Relaxed point defects in Rh4Te5Sb3 (R3)

Each is one defect in a periodic cell, named by the atoms that it adds and removes. Nearby atoms may have rearranged, and its site needn't be the most stable one. Unless it was free, the lattice is the bulk crystal's, which may come from another functional.

One interstitial H atom (HRh12Sb9Te15), relaxed in r2SCAN+rVV10 with the lattice free:
37
Lattice="-9.1291 0 0 4.5646 7.9061 0 13.6937 7.9061 -11.1224" pbc="T T T"
Rh 9.119 7.908 -11.118
Rh 11.432 11.841 -11.118
Rh 6.87 11.877 -11.118
Te 13.705 13.178 -10.65
Te 11.423 7.898 -9.733
Te 5.71 9.888 -9.733
Te 10.289 13.841 -9.733
Sb 8.033 8.555 -8.781
Sb 11.415 10.577 -8.781
Sb 7.973 12.495 -8.781
Te 13.705 13.178 -7.639
Rh 2.324 6.582 -7.41
Rh 6.849 6.62 -7.41
Rh 4.554 10.519 -7.41
Rh 9.14 10.542 -7.422
Te 4.576 7.907 -6.955
Te 5.728 4.609 -6.021
Te 1.144 8.558 -6.021
Te 6.855 10.554 -6.021
H 0.011 5.272 -5.502
Sb 2.373 5.327 -5.073
Sb 7.912 7.289 -5.073
Sb 3.443 11.105 -5.073
Te 4.576 7.907 -4.087
Rh 0.011 5.272 -3.792
Rh 4.589 5.269 -3.673
Rh 2.285 9.214 -3.673
Rh 6.853 9.237 -3.673
Te -4.553 2.636 -3.268
Te 1.147 3.321 -2.323
Te -2.246 5.263 -2.323
Te 1.133 7.231 -2.323
Sb -1.152 1.953 -1.36
Sb 3.467 5.923 -1.36
Sb -2.281 7.939 -1.36
Te -4.553 2.636 -0.397
Rh -4.553 7.907 -0.01
